Relaxed surfaces of PbErH (P4/nmm)

Miller indices refer to the conventional cell with roughly a = 4.0 Å, c = 7.0 Å. A slab's termination, or an adsorbate's site, needn't be the most stable one. Unless it was free, the lattice is the bulk crystal's, which may come from another functional.

A (001) slab (4 Er, 4 H and 4 Pb atoms), relaxed in r2SCAN+rVV10:
12
Lattice="4.1604 0 0 0 4.1604 0 0 0 26.7374" pbc="T T F"
Pb 1.04 1.04 7.536
Er 3.12 3.12 9.19
H 3.12 1.04 10.129
H 1.04 3.12 10.129
Er 1.04 1.04 10.964
Pb 3.12 3.12 12.681
Pb 1.04 1.04 14.056
Er 3.12 3.12 15.773
H 3.12 1.04 16.609
H 1.04 3.12 16.609
Er 1.04 1.04 17.547
Pb 3.12 3.12 19.201
